Relaxed crystal structures

CaAlF5 (C2/c), relaxed in PBE:
{"group": "C2/c", "cell": {"a": 8.815, "b": 6.406, "c": 7.447, "beta": 115.04}, "sites": [["Ca", "4e", 0, 0.4588, 0.25], ["Al", "4a", 0, 0, 0], ["F", "4e", 0, 0.0582, 0.25], ["F", "8f", 0.0105, 0.2838, 0.9739], ["F", "8f", 0.2222, 0.0164, 0.6134]]}

AlF3 (Fd-3m), relaxed in PBE:
{"group": "Fd-3m", "origin": 2, "cell": {"a": 9.753}, "sites": [["Al", "16c", 0, 0, 0], ["F", "48f", 0.3122, 0.125, 0.125]]}

CsAlF4 (I41/a), relaxed in PBE:
{"group": "I4_1/a", "origin": 2, "cell": {"a": 6.06, "c": 13.941}, "sites": [["Al", "4a", 0, 0.25, 0.125], ["Cs", "4b", 0, 0.25, 0.625], ["F", "16f", 0.094, 0.0378, 0.1937]]}

CsAlF4 (P4/nbm), relaxed in PBE:
{"group": "P4/nbm", "origin": 2, "cell": {"a": 6.953, "c": 5.362}, "sites": [["Cs", "2b", 0.25, 0.25, 0.5], ["Al", "2c", 0.75, 0.25, 0], ["F", "8m", 0.1116, 0.8884, 0.1906]]}

RbAlF4 (I-42m), relaxed in PBE:
{"group": "I-42m", "cell": {"a": 5.846, "c": 7.462}, "sites": [["Al", "2a", 0, 0, 0], ["Rb", "2b", 0, 0, 0.5], ["F", "8i", 0.1666, 0.1666, 0.1333]]}

RbAlF4 (I41/a), relaxed in PBE:
{"group": "I4_1/a", "origin": 2, "cell": {"a": 5.838, "c": 13.064}, "sites": [["Al", "4a", 0, 0.25, 0.125], ["Rb", "4b", 0, 0.25, 0.625], ["F", "16f", 0.1131, 0.0361, 0.1978]]}

TlAlF4 (I-42m), relaxed in PBE:
{"group": "I-42m", "cell": {"a": 5.829, "c": 7.472}, "sites": [["Al", "2a", 0, 0, 0], ["Tl", "2b", 0, 0, 0.5], ["F", "8i", 0.1674, 0.1674, 0.1331]]}

RbAlF4 (P-4), relaxed in PBE:
{"group": "P-4", "cell": {"a": 5.848, "c": 10.198}, "sites": [["Al", "1a", 0, 0, 0], ["Rb", "1c", 0.5, 0.5, 0], ["Al", "2g", 0, 0.5, 0.6929], ["Rb", "2g", 0, 0.5, 0.3251], ["F", "4h", 0.1212, 0.7902, 0.0933], ["F", "4h", 0.6358, 0.7968, 0.2165], ["F", "4h", 0.6864, 0.1406, 0.4065]]}
